Relaxed structures from a DFT study of interstitial H near the interface of monoclinic HfO2(001) on amorphous SiO2

They can include metastable forms and reference structures, such as a clean host or a free molecule. Learned potentials proposed many of the starting structures, and made any amorphous part.

A periodic cell (HHf50O178Si39, charge +1), relaxed in r2SCAN:
268
Lattice="11.4649 0 0 0.1224 11.5557 0 0 0 26.6217" pbc="T T T"
O 0.53 4.114 0.022
O 10.484 1.864 0.072
O 2.891 8.658 0.073
O 7.942 8.862 0.122
O 3.443 11.34 0.075
O 1.181 6.755 0.207
O 6.136 4.182 0.298
O 2.781 2.323 0.488
O 9.652 5.317 0.542
O 0.596 9.332 0.489
O 7.446 0.266 0.62
O 5.468 7.023 0.743
Hf 5.671 11.417 0.667
Hf 3.556 6.79 0.924
Hf 10.004 9.037 0.971
Hf 0.781 2.301 1.162
Hf 7.748 4.515 1.228
Hf 9.118 0.812 1.375
Hf 4.718 3.207 1.374
Hf 2.416 10.107 1.522
Hf 0.132 5.614 1.574
O 1.208 0.361 1.725
O 3.603 4.918 1.748
Hf 6.821 8.005 1.673
O 8.297 2.706 1.794
O 5.838 9.739 1.883
O 10.654 7.393 2.031
O 5.474 1.463 2.362
O 10.133 10.721 2.41
O 0.916 3.808 2.522
O 7.745 6.183 2.465
O 3.28 8.373 2.556
O 10.816 1.805 2.689
O 8.616 8.681 2.731
O 6.294 4.04 2.818
O 1.667 6.295 2.832
O 3.85 10.981 2.772
O 3.545 2.868 3.226
O 10.322 5.136 3.229
O 1.23 9.769 3.235
O 8.154 0.573 3.283
Hf 0.256 0.108 3.532
O 5.878 7.596 3.498
Hf 7.147 2.314 3.676
Hf 2.618 4.635 3.69
Hf 9.492 6.977 3.717
Hf 4.819 9.357 3.733
Hf 3.998 1.071 4.014
Hf 1.742 7.953 4.109
Hf 8.648 10.308 4.075
Hf 10.854 3.382 4.151
Hf 6.312 5.699 4.171
O 1.951 0.805 4.382
O 6.676 10.053 4.42
O 8.857 3.051 4.502
O 4.314 5.405 4.474
O 11.215 7.524 4.622
O 5.891 1.313 5.032
O 1.312 3.636 5.093
O 8.215 5.941 5.126
O 10.753 10.518 5.06
O 3.58 8.271 5.156
O 11.141 1.469 5.308
H 0.205 10.101 5.278
O 4.403 10.716 5.346
O 6.601 3.788 5.386
O 2.049 6.088 5.431
O 8.962 8.401 5.405
O 3.604 2.033 5.897
O 1.267 9.101 5.864
O 8.367 11.249 5.904
O 10.498 4.388 5.963
O 5.94 6.598 6.051
Hf 1.6 1.728 6.27
Hf 6.303 10.955 6.293
Hf 8.477 4.054 6.356
Hf 3.913 6.34 6.386
Hf 10.799 8.487 6.451
Hf 5.326 2.74 6.719
Hf 3.104 9.655 6.745
Hf 9.923 0.447 6.768
Hf 0.792 5.018 6.799
Hf 7.675 7.326 6.805
O 2.134 11.441 7.033
O 8.974 2.235 7.144
O 4.363 4.519 7.136
O 6.722 9.123 7.094
O 11.351 6.807 7.299
O 6.227 1.023 7.647
O 10.848 10.235 7.646
O 1.657 3.317 7.706
O 8.57 5.633 7.78
O 3.995 7.949 7.757
O 4.771 10.505 7.919
O 0.097 1.262 7.953
O 7.009 3.608 8.001
O 2.448 5.888 8.055
O 9.348 8.137 8.068
O 8.825 0.077 8.532
O 4.288 2.411 8.537
O 1.974 9.258 8.475
O 11.151 4.666 8.632
O 6.652 7.017 8.681
Hf 7.9 1.867 8.929
Hf 5.655 8.794 8.948
Hf 1.087 11.083 8.888
Hf 3.329 4.186 8.993
Hf 10.225 6.464 9.127
Hf 4.698 0.578 9.29
Hf 0.159 2.867 9.396
Hf 9.375 9.814 9.373
Hf 7.092 5.189 9.457
Hf 2.488 7.53 9.471
O 2.702 0.219 9.665
O 7.386 9.516 9.723
O 9.633 2.412 9.883
O 5.092 4.868 9.869
O 0.528 7.058 9.953
O 11.258 10.105 10.206
O 6.586 0.822 10.254
O 2.026 3.154 10.304
O 8.962 5.346 10.417
O 4.427 7.715 10.387
O 0.459 0.963 10.548
O 7.328 3.273 10.548
O 5.131 10.213 10.511
O 2.833 5.583 10.652
O 9.688 7.892 10.747
O 4.311 1.596 11.07
O 2.11 8.823 11.101
O 8.966 10.93 11.14
O 11.254 3.837 11.275
Hf 2.308 1.187 11.542
O 6.713 6.092 11.523
Hf 9.212 3.591 11.62
Hf 7.055 10.437 11.613
Hf 4.705 5.895 11.655
Hf 0.113 8.225 11.735
Hf 6.123 2.169 11.811
Hf 10.751 11.515 11.846
Hf 3.857 9.444 11.909
Hf 1.553 4.573 12.055
Hf 8.408 7.006 12.404
O 7.515 8.734 12.373
O 3.025 11.119 12.351
O 5.002 3.832 12.499
O 1.468 6.864 12.592
O 10.997 9.813 12.716
O 9.636 1.634 12.804
O 7.211 0.642 12.883
O 2.536 2.868 12.852
O 4.014 7.684 13.005
O 0.705 0.644 13.142
O 7.603 3.046 13.061
O 9.354 4.912 13.107
O 5.456 10.486 13.089
O 10.483 7.048 13.185
O 3.285 5.372 13.294
O 4.774 1.569 13.608
Si 3.991 3.075 13.56
Si 2.72 6.868 13.615
Si 8.247 1.678 13.663
O 0.475 4.763 13.673
Si 10.585 5.563 13.963
Si 5.033 0.021 14.255
O 1.602 9.816 14.27
O 8.078 6.914 14.372
Si 0.845 11.289 14.474
O 10.795 11.038 15.046
O 3.869 3.484 15.07
O 2.304 7.402 15.087
O 3.93 10.998 15.092
O 8.208 1.653 15.283
O 6.142 0.231 15.396
Si 1.599 8.795 15.548
O 8.95 9.132 15.512
O 10.402 5.376 15.559
O 1.54 0.419 15.712
Si 8.234 7.679 15.77
O 11.508 8.643 15.938
Si 10.339 9.786 15.989
Si 6.889 1.376 16.246
Si 2.907 11.117 16.324
O 6.002 2.735 16.418
O 6.772 7.862 16.408
Si 4.609 3.581 16.493
O 2.421 9.601 16.704
O 4.784 5.162 16.754
O 9.061 6.941 16.983
Si 10.268 5.874 17.093
O 3.548 2.98 17.54
O 10.211 10.337 17.485
O 3.435 0.327 17.574
O 0.186 6.572 17.566
O 7.2 0.787 17.715
O 4.582 7.713 17.656
Si 6.091 8.324 17.782
Si 4.224 6.147 17.922
O 6.319 9.912 17.864
O 2.647 5.981 18.128
O 10.014 4.722 18.246
Si 3.091 1.695 18.388
O 1.513 1.706 18.698
Si 7.032 11.082 18.726
Si 1.231 6.371 18.776
Si 10.065 10.588 19.061
O 5.02 5.655 19.241
O 6.678 7.705 19.177
O 10.749 0.375 19.44
O 8.471 10.688 19.38
O 1.37 7.726 19.628
O 3.985 1.733 19.715
Si 10.727 4.397 19.702
O 0.676 5.188 19.729
Si 0.388 1.475 19.847
O 10.764 9.377 19.887
O 5.948 11.376 19.886
O 11.021 2.842 19.982
Si 6.173 6.44 20.047
O 7.42 5.472 20.334
Si 0.743 8.927 20.48
O 1.826 10.145 20.454
Si 4.828 0.785 20.705
O 9.829 4.876 20.966
O 1.184 1.018 21.209
O 5.853 1.709 21.534
O 5.488 6.831 21.476
O 3.682 -0.001 21.58
Si 8.354 5.021 21.572
Si 2.198 11.254 21.591
O 5.24 4.199 21.977
O 0.546 8.492 22.036
O 7.77 3.598 22.154
Si 6.267 3.007 22.373
Si 5.045 5.706 22.55
O 8.308 6.186 22.728
O 1.706 10.622 23.029
O 3.548 5.834 23.083
Si 0.746 9.336 23.397
O 6.08 2.503 23.914
O 5.992 5.833 23.861
Si 7.385 6.599 24.01
O 10.778 9.799 23.972
O 10.129 0.7 24.308
O 1.697 4.707 24.335
O 7.117 8.165 24.273
O 11.221 3.007 24.386
Si 3.215 5.185 24.535
O 8.278 10.421 24.505
O 3.544 1.436 24.571
O 1.342 8.396 24.576
O 10.689 5.523 24.748
Si 9.809 10.77 24.798
Si 4.815 2.445 24.892
O 4.125 3.896 24.93
Si 0.319 4.382 25.029
Si 11.084 1.63 25.171
Si 7.274 9.419 25.297
O 8.122 6.027 25.351
O 1.125 1.106 25.644
O 3.447 6.231 25.692
O 5.938 10.203 25.719
Si 9.674 6.224 25.785
Si 2.759 1.111 25.952
O 10.134 7.732 26.023
Si 1.389 8.23 26.173
O 5.215 1.841 26.369
O 9.973 10.788 26.424

A periodic cell (HHf50O178Si39, charge +1), relaxed in r2SCAN:
268
Lattice="11.4649 0 0 0.1224 11.5557 0 0 0 26.6217" pbc="T T T"
O 0.524 4.092 0.032
O 10.479 1.852 0.082
O 2.884 8.652 0.096
O 7.931 8.857 0.122
O 3.436 11.328 0.097
O 1.177 6.742 0.204
O 6.117 4.171 0.294
O 2.769 2.304 0.503
O 9.642 5.306 0.544
O 0.589 9.318 0.513
O 7.44 0.264 0.612
O 5.478 7.015 0.745
Hf 5.668 11.412 0.666
Hf 3.567 6.783 0.915
Hf 9.992 9.029 0.966
Hf 0.768 2.258 1.192
Hf 7.729 4.515 1.222
Hf 9.109 0.811 1.376
Hf 4.704 3.193 1.372
Hf 0.12 5.593 1.562
Hf 2.398 10.109 1.55
O 3.594 4.911 1.746
Hf 6.82 8.01 1.684
O 1.178 0.329 1.762
O 8.286 2.71 1.789
O 5.828 9.739 1.892
O 10.641 7.375 2.015
O 5.458 1.456 2.363
O 10.124 10.716 2.391
O 0.904 3.79 2.529
O 7.741 6.181 2.467
O 3.277 8.35 2.574
O 10.798 1.782 2.716
O 8.617 8.685 2.727
O 6.28 4.04 2.817
O 1.657 6.279 2.824
O 3.836 10.967 2.8
O 3.527 2.858 3.227
O 10.33 5.139 3.237
O 8.141 0.58 3.276
O 1.241 9.753 3.293
O 5.869 7.592 3.503
Hf 0.187 0.052 3.607
Hf 7.136 2.315 3.676
Hf 2.615 4.62 3.684
Hf 9.494 6.979 3.707
Hf 4.83 9.362 3.753
Hf 3.973 1.064 4.028
Hf 1.768 7.909 4.076
Hf 8.672 10.329 4.078
Hf 10.853 3.377 4.151
Hf 6.308 5.695 4.17
O 1.925 0.783 4.407
O 6.662 10.049 4.443
O 8.85 3.058 4.497
O 4.299 5.409 4.477
O 11.217 7.593 4.598
O 5.872 1.327 5.033
O 10.578 10.556 5.046
O 1.313 3.654 5.1
O 8.207 5.939 5.12
O 3.579 8.287 5.193
O 11.144 1.487 5.325
O 6.593 3.795 5.386
O 2.035 6.131 5.427
O 8.91 8.392 5.385
O 4.402 10.734 5.367
H 1.072 10.04 5.63
O 3.594 2.041 5.906
O 1.311 9.142 5.903
O 8.302 11.302 5.918
O 10.495 4.4 5.962
O 5.931 6.596 6.054
Hf 1.592 1.741 6.282
Hf 8.475 4.061 6.35
Hf 6.317 10.97 6.295
Hf 3.91 6.349 6.388
Hf 10.716 8.588 6.385
Hf 9.915 0.432 6.718
Hf 5.322 2.748 6.719
Hf 0.771 5.066 6.795
Hf 7.66 7.328 6.802
Hf 3.237 9.675 6.819
O 2.136 11.419 7.014
O 8.975 2.241 7.13
O 4.358 4.529 7.134
O 6.705 9.125 7.106
O 11.331 6.883 7.245
O 10.876 10.259 7.638
O 6.217 1.043 7.66
O 1.649 3.352 7.707
O 8.575 5.651 7.774
O 4.037 7.944 7.785
O 0.115 1.275 7.944
O 7.017 3.621 8
O 2.449 5.918 8.046
O 9.329 8.188 8.036
O 4.793 10.517 7.954
O 8.834 0.083 8.519
O 4.286 2.432 8.543
O 2.022 9.28 8.489
O 11.16 4.713 8.625
O 6.672 7.027 8.699
Hf 7.92 1.876 8.916
Hf 1.1 11.102 8.883
Hf 3.329 4.209 8.988
Hf 5.689 8.796 8.983
Hf 10.231 6.511 9.094
Hf 4.716 0.612 9.308
Hf 0.169 2.893 9.379
Hf 9.389 9.838 9.377
Hf 7.108 5.193 9.457
Hf 2.502 7.546 9.482
O 2.715 0.247 9.658
O 7.406 9.534 9.737
O 9.646 2.437 9.868
O 5.1 4.885 9.87
O 0.536 7.092 9.933
O 11.274 10.127 10.201
O 6.603 0.842 10.262
O 2.034 3.172 10.301
O 8.978 5.375 10.409
O 4.445 7.731 10.41
O 0.469 0.989 10.543
O 7.344 3.29 10.548
O 5.149 10.229 10.529
O 2.84 5.602 10.648
O 9.699 7.92 10.727
O 4.325 1.62 11.077
O 2.123 8.838 11.111
O 8.98 10.958 11.139
O 11.265 3.858 11.264
Hf 2.317 1.207 11.538
O 6.724 6.104 11.53
Hf 9.228 3.616 11.611
Hf 7.07 10.46 11.625
Hf 4.718 5.908 11.656
Hf 0.124 8.243 11.727
Hf 6.142 2.191 11.817
Hf 10.765 11.538 11.843
Hf 3.87 9.46 11.922
Hf 1.562 4.589 12.051
O 3.037 11.14 12.347
Hf 8.419 7.022 12.4
O 7.533 8.754 12.376
O 5.015 3.848 12.504
O 1.476 6.874 12.583
O 11.008 9.831 12.708
O 9.651 1.657 12.803
O 2.547 2.883 12.85
O 7.226 0.663 12.89
O 4.02 7.7 13.017
O 0.715 0.658 13.143
O 7.619 3.067 13.062
O 9.364 4.931 13.102
O 5.47 10.502 13.1
O 10.493 7.065 13.175
O 3.292 5.385 13.29
O 4.786 1.584 13.613
Si 4.001 3.09 13.561
Si 2.724 6.88 13.613
Si 8.264 1.701 13.666
O 0.482 4.776 13.668
Si 10.595 5.581 13.958
Si 5.042 0.038 14.262
O 1.609 9.826 14.267
O 8.088 6.929 14.368
Si 0.85 11.298 14.473
O 10.799 11.047 15.044
O 3.876 3.498 15.071
O 2.299 7.407 15.084
O 3.936 11.014 15.094
O 8.218 1.672 15.286
O 6.152 0.245 15.401
Si 1.601 8.803 15.545
O 8.951 9.144 15.519
O 10.413 5.396 15.555
O 1.543 0.425 15.715
Si 8.236 7.689 15.77
O 11.51 8.652 15.933
Si 10.343 9.796 15.991
Si 6.9 1.39 16.25
Si 2.911 11.124 16.325
O 6.009 2.747 16.422
O 6.773 7.863 16.407
Si 4.614 3.589 16.496
O 2.426 9.606 16.7
O 4.787 5.17 16.76
O 9.062 6.948 16.982
Si 10.273 5.885 17.092
O 3.552 2.983 17.539
O 10.222 10.344 17.488
O 3.437 0.33 17.578
O 0.185 6.587 17.571
O 7.208 0.795 17.718
O 4.584 7.721 17.657
Si 6.095 8.328 17.783
Si 4.223 6.155 17.925
O 6.331 9.916 17.861
O 2.646 5.988 18.126
O 10.018 4.729 18.242
Si 3.094 1.7 18.39
O 1.516 1.712 18.7
Si 7.038 11.087 18.725
Si 1.232 6.38 18.779
Si 10.072 10.593 19.065
O 5.014 5.663 19.246
O 6.677 7.708 19.18
O 10.753 0.381 19.446
O 8.476 10.692 19.38
O 1.376 7.734 19.632
O 3.989 1.737 19.716
Si 10.726 4.403 19.7
O 0.674 5.198 19.731
Si 0.392 1.481 19.85
O 10.769 9.382 19.893
O 5.948 11.376 19.881
O 11.024 2.849 19.98
Si 6.171 6.444 20.051
O 7.415 5.473 20.337
Si 0.748 8.932 20.486
O 1.828 10.152 20.459
Si 4.831 0.785 20.703
O 9.824 4.876 20.964
O 1.188 1.026 21.212
O 5.861 1.706 21.528
O 5.485 6.831 21.482
O 3.686 0.004 21.582
Si 8.35 5.02 21.575
Si 2.2 11.261 21.596
O 5.235 4.194 21.971
O 0.558 8.492 22.042
O 7.765 3.599 22.16
Si 6.262 3.005 22.373
Si 5.039 5.699 22.548
O 8.304 6.182 22.734
O 1.707 10.628 23.033
O 3.54 5.825 23.079
Si 0.748 9.341 23.403
O 6.061 2.495 23.911
O 5.984 5.82 23.861
Si 7.376 6.589 24.014
O 10.771 9.799 23.96
O 10.118 0.697 24.314
O 1.686 4.716 24.343
O 7.103 8.154 24.277
O 11.236 2.986 24.392
Si 3.207 5.181 24.533
O 8.269 10.408 24.5
O 3.527 1.421 24.58
O 1.34 8.411 24.592
O 10.675 5.497 24.754
Si 9.8 10.762 24.793
Si 4.798 2.434 24.89
O 4.106 3.884 24.929
Si 0.315 4.367 25.041
Si 11.082 1.614 25.182
Si 7.264 9.411 25.296
O 8.11 6.014 25.355
O 1.115 1.075 25.664
O 3.455 6.231 25.684
O 5.929 10.196 25.718
Si 9.664 6.212 25.785
Si 2.749 1.094 25.966
O 10.123 7.721 26.015
Si 1.385 8.226 26.188
O 5.202 1.831 26.367
O 9.967 10.774 26.417

A periodic cell (HHf50O178Si39, charge -1), relaxed in r2SCAN:
268
Lattice="11.4649 0 0 0.1224 11.5557 0 0 0 26.6217" pbc="T T T"
O 0.521 4.083 0.047
O 10.487 1.837 0.086
O 2.863 8.65 0.084
O 7.921 8.841 0.105
O 3.442 11.323 0.084
O 1.158 6.733 0.203
O 6.127 4.173 0.298
O 7.431 0.277 0.538
O 2.751 2.3 0.488
O 9.629 5.295 0.535
O 0.567 9.311 0.508
O 5.442 7.028 0.732
Hf 5.663 11.411 0.68
Hf 3.536 6.79 0.956
Hf 9.977 9.014 0.982
Hf 0.761 2.233 1.226
Hf 7.737 4.49 1.241
Hf 9.092 0.786 1.363
Hf 4.705 3.193 1.384
Hf 0.119 5.583 1.597
Hf 2.387 10.097 1.557
O 3.596 4.909 1.747
Hf 6.804 7.989 1.683
O 1.181 0.32 1.777
O 8.299 2.688 1.783
O 5.846 9.739 1.881
O 10.618 7.355 2.004
O 5.441 1.437 2.332
O 10.106 10.696 2.379
O 0.896 3.767 2.539
O 7.725 6.16 2.461
O 3.265 8.352 2.559
O 10.79 1.742 2.732
O 8.598 8.669 2.704
O 6.282 3.999 2.821
O 1.65 6.271 2.834
O 3.834 10.958 2.777
O 8.07 0.534 3.182
O 3.512 2.852 3.207
O 10.321 5.112 3.241
O 1.22 9.738 3.267
O 5.857 7.567 3.481
Hf 0.186 0.008 3.663
Hf 7.132 2.275 3.688
Hf 2.599 4.622 3.707
Hf 9.482 6.973 3.727
Hf 4.809 9.344 3.748
Hf 3.936 1.06 4.025
Hf 8.63 10.322 4.072
Hf 10.842 3.336 4.165
Hf 6.31 5.675 4.176
Hf 1.726 7.945 4.161
O 1.914 0.77 4.416
O 6.636 10.005 4.445
O 8.839 3.019 4.491
O 4.312 5.373 4.475
O 11.194 7.58 4.589
O 5.808 1.331 5.003
O 10.508 10.513 5.023
O 1.29 3.63 5.093
O 8.212 5.9 5.112
O 3.63 8.248 5.153
O 11.124 1.418 5.34
O 8.888 8.35 5.336
O 4.369 10.726 5.341
O 6.591 3.77 5.386
O 2.057 6.075 5.414
O 8.19 11.531 5.757
O 3.567 2.07 5.891
O 1.346 8.989 5.936
O 10.488 4.37 5.962
O 5.953 6.587 6.044
Hf 1.557 1.733 6.301
Hf 6.275 10.97 6.27
Hf 8.473 4.027 6.355
Hf 3.92 6.359 6.377
Hf 10.757 8.703 6.38
Hf 9.843 0.287 6.739
Hf 5.297 2.744 6.705
Hf 3.093 9.662 6.747
Hf 0.753 5.087 6.786
Hf 7.7 7.324 6.785
H 9.191 10.012 7.034
O 8.973 2.226 7.133
O 4.37 4.537 7.139
O 6.726 9.125 7.072
O 2.212 11.484 7.073
O 11.318 6.87 7.23
O 6.221 1.054 7.645
O 1.665 3.371 7.708
O 11.169 10.291 7.684
O 8.57 5.621 7.775
O 4.032 7.952 7.752
O 4.806 10.527 7.928
O 0.129 1.309 7.957
O 7.003 3.629 7.998
O 2.456 5.931 8.043
O 9.371 8.092 8.081
O 4.279 2.429 8.539
O 8.912 0.156 8.588
O 11.168 4.7 8.623
O 2.105 9.325 8.553
O 6.668 7.035 8.68
Hf 7.929 1.907 8.9
Hf 5.679 8.818 8.92
Hf 1.129 11.133 8.906
Hf 3.325 4.211 8.97
Hf 10.269 6.498 9.089
Hf 9.399 9.838 9.247
Hf 4.734 0.601 9.281
Hf 0.183 2.887 9.365
Hf 7.114 5.209 9.43
Hf 2.52 7.563 9.455
O 2.766 0.248 9.712
O 7.423 9.552 9.674
O 9.657 2.473 9.874
O 5.106 4.89 9.861
O 0.562 7.109 9.927
O 6.618 0.844 10.245
O 11.269 10.112 10.21
O 2.043 3.17 10.308
O 8.972 5.384 10.422
O 4.448 7.734 10.394
O 7.349 3.301 10.54
O 5.17 10.227 10.507
O 0.487 0.992 10.552
O 2.845 5.595 10.641
O 9.718 7.893 10.755
O 4.351 1.63 11.083
O 2.129 8.858 11.128
O 8.987 10.94 11.108
O 11.276 3.885 11.27
Hf 2.344 1.205 11.537
O 6.729 6.115 11.523
Hf 9.239 3.631 11.595
Hf 4.728 5.92 11.624
Hf 7.096 10.449 11.573
Hf 0.129 8.265 11.708
Hf 6.16 2.192 11.792
Hf 10.759 11.514 11.807
Hf 3.878 9.474 11.897
Hf 1.576 4.591 12.034
O 7.541 8.741 12.341
Hf 8.447 7.02 12.351
O 3.075 11.157 12.394
O 5.037 3.849 12.503
O 1.483 6.88 12.565
O 11.012 9.839 12.732
O 9.665 1.647 12.793
O 7.237 0.66 12.874
O 2.561 2.888 12.852
O 4.023 7.733 13.016
O 0.714 0.654 13.132
O 7.635 3.07 13.058
O 9.384 4.937 13.105
O 5.5 10.49 13.083
O 10.514 7.079 13.194
O 3.315 5.403 13.276
Si 4.021 3.086 13.542
O 4.798 1.58 13.624
Si 8.276 1.696 13.641
Si 2.733 6.892 13.586
O 0.512 4.787 13.677
Si 10.62 5.589 13.945
Si 5.055 0.023 14.234
O 1.613 9.818 14.263
O 8.098 6.937 14.351
Si 0.852 11.29 14.447
O 3.893 3.508 15.055
O 2.303 7.397 15.072
O 3.968 10.982 15.093
O 10.815 11.047 15.066
O 8.223 1.667 15.27
O 6.159 0.229 15.39
Si 1.604 8.79 15.529
O 8.951 9.149 15.539
O 10.429 5.389 15.551
O 1.563 0.417 15.688
Si 8.242 7.684 15.748
O 11.514 8.64 15.933
Si 10.355 9.79 15.989
Si 6.908 1.375 16.224
Si 2.921 11.105 16.296
O 6.011 2.729 16.427
O 6.78 7.854 16.404
Si 4.617 3.574 16.479
O 2.427 9.594 16.691
O 4.793 5.152 16.771
O 9.059 6.94 16.974
Si 10.272 5.882 17.076
O 3.544 2.966 17.515
O 10.243 10.332 17.495
O 3.433 0.31 17.565
O 0.176 6.59 17.579
O 4.583 7.707 17.648
O 7.221 0.781 17.699
Si 6.095 8.316 17.772
Si 4.218 6.144 17.919
O 6.325 9.905 17.86
O 2.639 5.98 18.122
O 10.021 4.723 18.232
Si 3.088 1.681 18.364
O 1.51 1.697 18.685
Si 7.041 11.082 18.709
Si 1.227 6.379 18.777
Si 10.074 10.584 19.064
O 6.665 7.701 19.178
O 4.994 5.661 19.253
O 8.476 10.681 19.371
O 10.745 0.377 19.456
O 1.381 7.731 19.631
O 3.979 1.728 19.695
Si 10.721 4.4 19.691
O 0.668 5.199 19.733
Si 0.394 1.475 19.843
O 10.769 9.378 19.902
O 5.955 11.382 19.867
O 11.031 2.847 19.97
Si 6.155 6.44 20.053
O 7.401 5.465 20.325
Si 0.752 8.928 20.489
O 1.829 10.15 20.45
Si 4.83 0.788 20.686
O 9.808 4.865 20.948
O 1.195 1.024 21.202
O 5.852 1.722 21.503
O 5.473 6.832 21.481
O 3.689 0 21.566
Si 8.336 5.022 21.567
Si 2.203 11.256 21.592
O 5.216 4.202 21.964
O 0.568 8.486 22.04
O 7.747 3.604 22.153
Si 6.242 3.012 22.371
Si 5.027 5.704 22.558
O 8.296 6.197 22.706
O 1.711 10.619 23.022
O 3.533 5.843 23.092
Si 0.742 9.337 23.407
O 5.995 5.814 23.849
O 6.041 2.487 23.896
O 10.761 9.812 23.926
Si 7.38 6.6 24.005
O 10.109 0.696 24.317
O 1.681 4.708 24.345
O 7.09 8.161 24.256
O 11.249 2.972 24.403
O 8.262 10.398 24.482
O 3.512 1.431 24.573
Si 3.196 5.193 24.552
O 1.321 8.406 24.591
O 10.675 5.481 24.753
Si 9.788 10.758 24.789
Si 4.783 2.439 24.893
O 4.112 3.897 24.904
Si 0.317 4.355 25.063
Si 11.088 1.598 25.193
O 8.122 6.017 25.325
Si 7.25 9.412 25.296
O 1.113 1.028 25.641
O 3.435 6.235 25.701
O 5.914 10.193 25.703
Si 9.669 6.207 25.787
Si 2.743 1.085 25.966
O 10.123 7.719 25.997
Si 1.364 8.217 26.195
O 5.191 1.843 26.359
O 9.96 10.756 26.404
